Relaxed surfaces of PtFe3 (Pm-3n)

Miller indices refer to the conventional cell with roughly a = 4.7 Å. A slab's termination, or an adsorbate's site, needn't be the most stable one. Unless it was free, the lattice is the bulk crystal's, which may come from another functional.

A (100) slab (18 Fe and 6 Pt atoms, net moment 56.5 μB), relaxed in r2SCAN with the first 8 atoms held:
24
Lattice="4.7239 0 0 0 4.7239 0 0 0 27.2106" pbc="T T F"
Pt 0 0 11.834
Fe 2.362 1.181 11.834
Fe 2.362 3.543 11.834
Fe 0 2.362 13.015
Fe 1.181 0 14.196
Fe 3.543 0 14.196
Pt 2.362 2.362 14.196
Fe 0 2.362 15.377
Pt 0 0 7.188
Fe 2.362 1.17 7.247
Fe 2.362 3.554 7.247
Fe 0 2.362 8.112
Fe 1.183 0 9.51
Fe 3.541 0 9.51
Pt 2.362 2.362 9.495
Fe 0 2.362 10.595
Pt 0 0 16.542
Fe 2.362 1.185 16.569
Fe 2.362 3.539 16.569
Fe 0 2.362 17.757
Fe 1.185 0 18.869
Fe 3.539 0 18.869
Pt 2.362 2.362 18.989
Fe 0 2.362 20.032

A (100) slab (36 Fe and 12 Pt atoms, net moment 113.2 μB), relaxed in r2SCAN with the first 18 atoms held:
48
Lattice="4.7239 0 0 0 9.4477 0 0 0 28.3916" pbc="T T F"
Fe 2.362 0 11.834
Fe 2.362 4.724 11.834
Fe 0 1.181 13.015
Pt 2.362 2.362 13.015
Fe 0 3.543 13.015
Fe 0 5.905 13.015
Pt 2.362 7.086 13.015
Fe 0 8.267 13.015
Fe 2.362 0 14.196
Fe 2.362 4.724 14.196
Pt 0 0 15.377
Fe 1.181 2.362 15.377
Fe 3.543 2.362 15.377
Pt 0 4.724 15.377
Fe 1.181 7.086 15.377
Fe 3.543 7.086 15.377
Fe 2.362 0 16.558
Fe 2.362 4.724 16.558
Fe 2.362 0 7.175
Fe 0 1.159 8.346
Pt 2.362 2.335 8.32
Pt 2.362 7.113 8.32
Fe 0 8.289 8.346
Fe 0 3.507 8.425
Fe 0 5.941 8.425
Fe 2.362 4.724 9.281
Fe 2.362 0 9.458
Pt 0 0 10.68
Fe 1.181 2.364 10.672
Fe 3.543 2.364 10.672
Pt 0 4.724 10.668
Fe 1.181 7.084 10.672
Fe 3.543 7.084 10.672
Fe 0 1.185 17.727
Pt 2.362 2.352 17.713
Fe 0 3.55 17.729
Fe 0 5.898 17.729
Pt 2.362 7.096 17.713
Fe 0 8.263 17.727
Fe 2.362 4.724 18.925
Fe 2.362 0 19.106
Pt 0 0 20.037
Fe 1.175 2.4 19.998
Fe 3.548 2.4 19.998
Fe 1.175 7.047 19.998
Fe 3.548 7.047 19.998
Pt 0 4.724 20.171
Fe 2.362 4.724 21.207

A (110) slab (48 Fe and 16 Pt atoms, net moment 152.2 μB), relaxed in r2SCAN:
64
Lattice="4.7239 0 0 0 13.3611 0 0 0 27.5811" pbc="T T F"
Fe 3.543 5.01 7.531
Fe 1.181 11.691 7.531
Fe 0.043 0.896 8.005
Fe 2.405 2.444 8.005
Fe 4.681 7.577 8.005
Fe 2.319 9.125 8.005
Pt 2.428 0.06 8.743
Pt 0.066 3.28 8.743
Pt 2.296 6.741 8.743
Pt 4.658 9.961 8.743
Fe 2.348 4.168 9.589
Fe 0.014 5.853 9.589
Fe 2.376 10.849 9.589
Fe 4.71 12.533 9.589
Fe 1.25 1.646 10.494
Fe 3.612 1.695 10.494
Fe 3.474 8.326 10.494
Fe 1.112 8.375 10.494
Fe 0.013 4.173 11.276
Fe 2.349 5.847 11.276
Fe 4.71 10.854 11.276
Fe 2.375 12.528 11.276
Pt 2.377 3.352 12.119
Pt 4.709 6.669 12.119
Pt 2.347 10.032 12.119
Pt 0.015 13.349 12.119
Fe 2.379 0.83 12.957
Fe 0.017 2.51 12.957
Fe 2.345 7.511 12.957
Fe 4.707 9.191 12.957
Fe 1.181 5.01 13.789
Fe 3.543 5.01 13.792
Fe 1.181 11.691 13.792
Fe 3.543 11.691 13.789
Fe 0.017 0.83 14.624
Fe 2.379 2.51 14.624
Fe 4.707 7.511 14.624
Fe 2.345 9.191 14.624
Pt 0.015 3.352 15.463
Pt 2.347 6.669 15.463
Pt 4.709 10.032 15.463
Pt 2.377 13.349 15.463
Fe 2.375 4.173 16.305
Fe 4.71 5.847 16.305
Fe 2.349 10.854 16.305
Fe 0.013 12.528 16.305
Fe 3.612 1.646 17.087
Fe 1.25 1.695 17.087
Fe 1.112 8.326 17.087
Fe 3.474 8.375 17.087
Fe 4.71 4.168 17.992
Fe 2.376 5.853 17.992
Fe 0.014 10.849 17.992
Fe 2.348 12.533 17.992
Pt 0.066 0.06 18.838
Pt 2.428 3.28 18.838
Pt 4.658 6.741 18.838
Pt 2.296 9.961 18.838
Fe 2.405 0.896 19.576
Fe 0.043 2.444 19.576
Fe 2.319 7.577 19.576
Fe 4.681 9.125 19.576
Fe 1.181 5.01 20.051
Fe 3.543 11.691 20.051

A (210) slab (60 Fe and 20 Pt atoms, net moment 189.3 μB), relaxed in r2SCAN:
80
Lattice="9.4477 0 0 0 10.5629 0 0 0 24.7829" pbc="T T F"
Pt 0 10.478 7.27
Fe 0 4.255 7.826
Fe 4.724 4.284 7.791
Fe 2.413 0.463 8.127
Fe 7.035 0.463 8.127
Pt 2.367 3.189 8.171
Pt 7.081 3.189 8.171
Fe 2.356 5.819 8.189
Fe 7.092 5.819 8.189
Fe 1.195 8.473 8.323
Fe 3.525 8.509 8.313
Fe 5.923 8.509 8.313
Fe 8.253 8.473 8.323
Fe 0 2.101 8.687
Fe 4.724 2.171 8.689
Pt 4.724 6.394 9.127
Pt 0 6.371 9.156
Fe 4.724 10.518 9.555
Fe 0 0.004 9.82
Fe 2.375 1.549 10.219
Fe 7.072 1.549 10.219
Fe 1.181 4.232 10.277
Fe 8.267 4.232 10.277
Fe 3.544 4.252 10.272
Fe 5.904 4.252 10.272
Fe 2.358 6.854 10.297
Fe 7.09 6.854 10.297
Pt 2.36 9.511 10.349
Pt 7.087 9.511 10.349
Fe 4.724 8.482 10.827
Fe 0 8.463 10.874
Pt 0 2.12 11.323
Pt 4.724 2.1 11.276
Fe 4.724 6.344 11.836
Fe 0 6.334 11.868
Fe 2.362 2.644 12.345
Fe 7.086 2.644 12.345
Fe 3.553 0.001 12.375
Fe 5.895 0.001 12.375
Pt 2.362 5.281 12.391
Pt 7.086 5.281 12.391
Fe 2.362 7.919 12.437
Fe 7.086 7.919 12.437
Fe 1.171 10.561 12.407
Fe 8.276 10.561 12.407
Fe 0 4.219 12.946
Fe 4.724 4.229 12.915
Pt 4.724 8.443 13.46
Pt 0 8.463 13.506
Fe 4.724 2.1 13.909
Fe 0 2.081 13.956
Pt 2.364 1.052 14.433
Pt 7.084 1.052 14.433
Fe 2.366 3.709 14.486
Fe 7.082 3.709 14.486
Fe 1.18 6.311 14.511
Fe 3.543 6.331 14.506
Fe 5.905 6.331 14.506
Fe 8.268 6.311 14.511
Fe 2.348 9.014 14.563
Fe 7.099 9.014 14.563
Fe 4.724 10.558 14.963
Fe 0 0.045 15.228
Pt 4.724 4.192 15.627
Pt 0 4.169 15.656
Fe 0 8.392 16.094
Fe 4.724 8.462 16.096
Fe 1.199 2.054 16.469
Fe 3.529 2.09 16.46
Fe 5.919 2.09 16.46
Fe 8.248 2.054 16.469
Fe 2.368 4.744 16.594
Fe 7.08 4.744 16.594
Pt 2.357 7.374 16.611
Pt 7.091 7.374 16.611
Fe 2.311 10.099 16.656
Fe 7.137 10.099 16.656
Fe 0 6.279 16.992
Fe 4.724 6.308 16.957
Pt 4.724 0.085 17.513

A (211) slab (36 Fe and 12 Pt atoms, net moment 113.8 μB), relaxed in r2SCAN:
48
Lattice="6.6806 0 0 0 8.182 0 0 0 24.8268" pbc="T T F"
Fe 2.298 3.637 7.259
Fe 4.382 7.727 7.259
Fe 1.75 0.584 7.545
Fe 4.931 4.675 7.545
Pt 6.643 2.682 7.66
Pt 0.038 6.773 7.66
Fe 4.037 2.096 8.079
Fe 2.644 6.187 8.079
Fe 5.808 0.712 9.021
Fe 0.873 4.803 9.021
Fe 1.688 1.987 9.479
Fe 4.992 6.077 9.479
Pt 3.332 4.089 9.569
Pt 3.349 8.18 9.569
Fe 5.851 3.428 10
Fe 0.829 7.519 10
Fe 4.185 2.055 10.988
Fe 2.496 6.146 10.988
Pt 0.005 1.363 11.434
Fe 1.666 3.4 11.442
Pt 6.676 5.454 11.434
Fe 5.014 7.491 11.442
Fe 2.506 0.689 11.949
Fe 4.175 4.78 11.949
Fe 5.846 3.402 12.877
Fe 0.835 7.493 12.877
Fe 5.006 0.691 13.384
Pt 3.345 2.728 13.393
Fe 1.674 4.782 13.384
Pt 3.336 6.819 13.393
Fe 0.844 2.036 13.839
Fe 5.836 6.127 13.839
Fe 2.511 0.663 14.826
Fe 4.17 4.754 14.826
Pt 6.672 0.002 15.258
Fe 5.029 2.104 15.347
Pt 0.008 4.093 15.258
Fe 1.652 6.195 15.347
Fe 2.468 3.379 15.806
Fe 4.213 7.47 15.806
Fe 0.696 1.995 16.748
Fe 5.984 6.086 16.748
Pt 3.303 1.409 17.167
Pt 3.378 5.5 17.167
Fe 5.09 3.507 17.282
Fe 1.59 7.598 17.282
Fe 5.639 0.454 17.568
Fe 1.042 4.545 17.568

A (111) slab (48 Fe and 16 Pt atoms, net moment 152.6 μB), relaxed in r2SCAN:
64
Lattice="6.6806 0 0 0 11.5711 0 0 0 25.1293" pbc="T T F"
Pt 6.673 11.562 7.259
Fe 5.728 9.102 7.836
Fe 2.572 0.364 7.856
Fe 5.066 2.054 7.862
Fe 2.307 3.109 7.89
Fe 6.156 6.267 7.861
Fe 1.539 8.009 7.884
Pt 6.67 3.895 8.49
Pt 3.356 9.619 8.519
Fe 4.097 4.363 9.06
Fe 1.777 5.84 9.063
Fe 4.205 7.15 9.073
Fe 4.992 0.064 9.173
Fe 0.88 1.414 9.165
Fe 0.768 10.087 9.168
Pt 3.357 1.941 9.859
Pt 6.668 7.69 9.887
Fe 5.859 2.412 10.528
Fe 1.681 3.893 10.496
Fe 5.802 5.299 10.514
Fe 2.52 8.157 10.511
Fe 5.023 9.649 10.54
Fe 2.493 11.089 10.527
Pt 0 0.002 11.218
Pt 3.338 5.784 11.187
Fe 4.172 0.471 11.887
Fe 1.667 1.941 11.871
Fe 4.181 3.375 11.884
Fe 0.815 6.26 11.89
Fe 5.007 7.728 11.897
Fe 0.855 9.149 11.886
Pt 0.009 3.861 12.559
Pt 3.331 9.639 12.57
Fe 5.849 1.457 13.242
Fe 2.485 4.351 13.243
Fe 5.014 5.772 13.232
Fe 2.525 7.239 13.239
Fe 5.84 10.124 13.245
Fe 1.673 11.558 13.258
Pt 3.341 1.927 13.911
Pt 0.002 7.716 13.942
Fe 0.848 2.41 14.603
Fe 4.998 3.85 14.589
Fe 0.82 5.342 14.618
Fe 4.219 8.201 14.615
Fe 1.659 9.606 14.633
Fe 4.162 11.087 14.601
Pt 3.353 5.809 15.242
Pt 6.664 11.559 15.27
Fe 2.46 0.514 15.964
Fe 5.029 1.865 15.956
Fe 2.573 3.412 15.961
Fe 5.816 6.349 16.057
Fe 1.563 7.659 16.066
Fe 5.924 9.137 16.07
Pt 6.665 3.88 16.61
Pt 3.35 9.604 16.639
Fe 1.802 5.491 17.246
Fe 1.034 10.39 17.24
Fe 0.768 1.565 17.274
Fe 4.292 4.398 17.294
Fe 3.865 7.232 17.268
Fe 4.955 11.445 17.268
Pt 3.347 1.937 17.871

A (310) slab (42 Fe and 14 Pt atoms, net moment 133 μB), relaxed in r2SCAN:
56
Lattice="4.7239 0 0 0 14.9382 0 0 0 24.6767" pbc="T T F"
Fe 2.301 0.479 7.496
Fe 0.584 12.798 7.511
Fe 4.709 4.149 7.626
Pt 2.345 3.044 7.872
Pt 0.017 10.344 8.011
Fe 4.707 1.929 8.243
Fe 2.353 5.618 8.242
Fe 1.198 8.196 8.77
Fe 3.493 8.191 8.776
Fe 2.383 10.805 8.878
Fe 4.713 14.632 9
Pt 2.401 13.412 9.142
Pt 4.716 6.012 9.278
Fe 2.364 1.112 9.684
Fe 4.709 12.363 9.783
Fe 1.178 3.756 10.108
Fe 3.541 3.752 10.107
Fe 2.354 6.343 10.478
Fe 4.712 10.085 10.532
Pt 0.006 1.51 10.835
Pt 2.354 8.993 10.945
Fe 2.359 11.591 11.174
Fe 4.717 7.848 11.272
Fe 1.211 14.165 11.492
Fe 3.556 14.175 11.515
Fe 2.368 1.878 11.942
Fe 4.722 5.597 11.949
Pt 2.362 4.481 12.338
Pt 0 11.951 12.338
Fe 0.002 3.366 12.727
Fe 2.355 7.085 12.735
Fe 1.168 9.726 13.161
Fe 3.513 9.736 13.185
Fe 0.007 1.115 13.405
Fe 2.365 12.31 13.502
Pt 2.37 14.908 13.732
Pt 4.717 7.453 13.841
Fe 0.012 13.816 14.145
Fe 2.37 2.62 14.198
Fe 1.183 5.211 14.569
Fe 3.546 5.207 14.568
Fe 0.015 11.538 14.894
Fe 2.36 7.851 14.993
Pt 0.008 2.951 15.399
Pt 2.323 10.489 15.535
Fe 0.011 9.269 15.677
Fe 2.34 13.096 15.799
Fe 1.231 0.772 15.901
Fe 3.526 0.767 15.907
Fe 2.371 3.345 16.435
Fe 0.017 7.034 16.434
Pt 4.706 13.557 16.666
Pt 2.379 5.919 16.805
Fe 0.015 4.814 17.051
Fe 2.423 8.484 17.181
Fe 4.14 11.103 17.166

A (321) slab (54 Fe and 18 Pt atoms, net moment 170.9 μB), relaxed in r2SCAN:
72
Lattice="8.182 0 0 2.7273 10.2047 0 0 0 24.9513" pbc="T T F"
Fe 3.277 8.047 7.231
Fe 4.887 5.577 7.363
Fe 7.722 1.617 7.538
Pt 9.433 9.5 7.528
Fe 8.962 6.901 7.594
Pt 5.406 9.553 7.565
Fe 4.706 1.033 7.682
Fe 3.588 3.496 7.83
Fe 8.823 4.069 8.286
Fe 2.077 1.726 8.437
Fe 6.153 3.21 8.583
Pt 2.725 5.778 8.587
Pt 6.936 5.77 8.655
Fe 7.435 8.359 8.672
Fe 4.757 7.466 8.975
Fe 3.411 10.073 9.052
Fe 6.07 0.602 9.634
Fe 10.246 8.204 9.65
Fe 4.824 4.708 9.947
Pt 4.083 2.21 9.991
Pt 8.153 2.195 9.992
Fe 6.144 9.85 10.002
Fe 2 3.839 10.234
Fe 8.902 6.373 10.285
Fe 7.504 4.556 10.916
Fe 6.157 7.085 10.866
Fe 2.039 1.103 11.246
Fe 3.414 6.174 11.161
Pt 4.1 8.731 11.211
Pt 8.183 8.745 11.192
Fe 7.488 0.182 11.527
Fe 6.134 2.741 11.553
Fe 4.77 0.912 12.173
Fe 3.397 3.473 12.168
Fe 2.051 7.637 12.446
Fe 8.858 2.567 12.505
Pt 1.364 5.102 12.476
Pt 5.455 5.102 12.476
Fe 7.513 6.732 12.783
Fe 6.139 9.292 12.778
Fe 4.776 7.464 13.399
Fe 3.421 10.023 13.425
Pt 6.809 1.473 13.74
Fe 8.87 9.102 13.706
Pt 2.726 1.46 13.759
Fe 7.495 4.031 13.79
Fe 3.405 5.648 14.036
Fe 4.752 3.12 14.086
Fe 2.008 3.832 14.667
Fe 8.909 6.365 14.717
Fe 4.765 0.354 14.949
Fe 6.086 5.497 15.004
Pt 2.756 8.01 14.959
Pt 6.826 7.995 14.96
Fe 0.663 2.001 15.301
Fe 4.839 9.602 15.318
Fe 7.498 0.132 15.899
Fe 6.152 2.739 15.976
Fe 3.475 1.846 16.279
Pt 3.973 4.435 16.296
Pt 8.184 4.426 16.364
Fe 4.757 6.995 16.369
Fe 8.832 8.478 16.514
Fe 2.086 6.136 16.665
Fe 7.321 6.708 17.121
Fe 6.204 9.172 17.269
Pt 1.477 0.704 17.423
Pt 5.503 0.652 17.386
Fe 1.947 3.304 17.358
Fe 3.188 8.588 17.414
Fe 6.022 4.628 17.588
Fe 7.632 2.158 17.72

A (221) slab (42 Fe and 14 Pt atoms, net moment 133.4 μB), relaxed in r2SCAN with the first 20 atoms held:
56
Lattice="6.6806 0 0 3.3403 10.0208 0 0 0 24.8487" pbc="T T F"
Fe 7.516 3.062 10.653
Pt 6.681 5.567 10.653
Fe 5.845 8.072 10.653
Fe 5.01 1.67 11.047
Fe 0.835 0.278 11.44
Fe 2.505 5.289 11.44
Pt 3.34 7.794 11.44
Fe 5.01 3.897 11.834
Pt 3.34 0 12.228
Fe 2.505 2.505 12.228
Fe 7.516 7.516 12.228
Fe 5.01 6.124 12.621
Pt 6.681 2.227 13.015
Fe 7.516 4.732 13.015
Fe 9.186 9.742 13.015
Fe 5.01 8.351 13.408
Fe 4.175 1.948 13.802
Pt 3.34 4.454 13.802
Fe 2.505 6.959 13.802
Fe 1.67 0.557 14.196
Fe 1.613 0.222 7.367
Fe 3.878 4.149 7.533
Pt 3.348 6.667 7.631
Fe 9.048 9.126 7.583
Fe 1.769 2.618 8.004
Fe 4.203 1.515 8.234
Fe 5.926 6.45 8.28
Pt 6.726 8.891 8.349
Fe 8.307 4.923 8.727
Pt 6.614 1.157 9.004
Fe 5.838 3.672 8.997
Fe 4.131 8.65 9.066
Fe 8.349 7.182 9.496
Fe 2.539 0.856 9.859
Pt 3.36 3.358 9.905
Fe 4.241 5.853 9.86
Fe 8.374 9.455 10.281
Fe 5.818 4.178 14.567
Pt 6.681 6.694 14.579
Fe 7.496 9.182 14.604
Fe 1.662 2.815 14.96
Pt 3.357 8.885 15.336
Fe 5.88 1.371 15.392
Fe 4.244 6.397 15.379
Fe 8.309 5.06 15.769
Pt 3.301 1.114 16.2
Fe 4.143 3.567 16.16
Fe 5.829 8.571 16.26
Fe 8.269 7.353 16.54
Pt 6.654 3.314 16.871
Fe 0.924 0.715 16.972
Fe 5.922 5.809 16.972
Fe 8.465 9.742 17.19
Fe 2.334 3.133 17.593
Pt 3.337 5.581 17.58
Fe 3.845 8.108 17.688
